Relaxed structures: CH on BiOI

In the stack, the two sheets are strained by up to about 3% to share a cell.

The stack (Bi10C30H30I10O10), relaxed in r2SCAN+rVV10:
90
Lattice="9.0096 0 0 0.177 9.0079 0 0 0 25.7716" pbc="T T F"
I 4.505 0 7.026
I 0.937 1.801 7.026
I 6.377 3.603 7.025
I 2.809 5.405 7.025
I 8.25 7.207 7.026
Bi 7.225 0.901 8.871
Bi 3.657 2.702 8.871
Bi 0.089 4.504 8.871
Bi 5.529 6.306 8.871
Bi 1.961 8.107 8.871
O 0 0 10.088
O 2.721 0.9 10.069
O 5.441 1.801 10.09
O 8.162 2.703 10.069
O 1.872 3.603 10.09
O 4.593 4.504 10.065
O 7.314 5.405 10.09
O 1.025 6.305 10.069
O 3.746 7.207 10.09
O 6.466 8.108 10.069
Bi 4.505 0 11.283
Bi 0.936 1.802 11.282
Bi 6.377 3.604 11.282
Bi 2.809 5.404 11.282
Bi 8.251 7.206 11.282
I 7.228 0.9 13.133
I 3.656 2.703 13.135
I 9.096 4.506 13.133
I 5.53 6.306 13.135
I 1.962 8.104 13.133
H 4.115 0.368 16.094
H 6.527 0.968 16.103
H 8.946 1.569 16.095
H 2.347 2.168 16.098
H 4.766 2.769 16.1
H 7.177 3.37 16.094
H 0.585 3.968 16.102
H 2.997 4.572 16.094
H 5.411 5.169 16.099
H 7.824 5.773 16.095
H 1.23 6.372 16.095
H 3.645 6.973 16.095
H 6.06 7.576 16.097
H 8.474 8.175 16.094
H 1.877 8.778 16.103
C 4.116 0.368 17.202
C 6.53 0.968 17.207
C 8.945 1.569 17.203
C 2.349 2.17 17.204
C 4.765 2.77 17.205
C 7.178 3.371 17.202
C 0.584 3.97 17.206
C 2.997 4.572 17.202
C 5.412 5.172 17.204
C 7.826 5.773 17.202
C 1.231 6.373 17.202
C 3.645 6.974 17.202
C 6.06 7.575 17.203
C 8.474 8.175 17.202
C 1.878 8.776 17.206
C 0.311 0.172 17.669
C 2.727 0.773 17.669
C 5.14 1.373 17.67
C 7.555 1.974 17.668
C 0.96 2.573 17.67
C 3.374 3.175 17.668
C 5.789 3.775 17.669
C 8.203 4.376 17.667
C 1.608 4.976 17.668
C 4.022 5.577 17.667
C 6.436 6.177 17.668
C 8.851 6.778 17.666
C 2.256 7.378 17.668
C 4.67 7.979 17.666
C 7.084 8.579 17.669
H 0.31 0.173 18.775
H 2.73 0.774 18.775
H 5.139 1.372 18.776
H 7.557 1.976 18.774
H 0.96 2.572 18.776
H 3.374 3.177 18.774
H 5.791 3.775 18.775
H 8.201 4.376 18.774
H 1.61 4.978 18.774
H 4.021 5.577 18.774
H 6.438 6.178 18.774
H 8.851 6.779 18.772
H 2.257 7.376 18.774
H 4.67 7.98 18.773
H 7.087 8.578 18.776
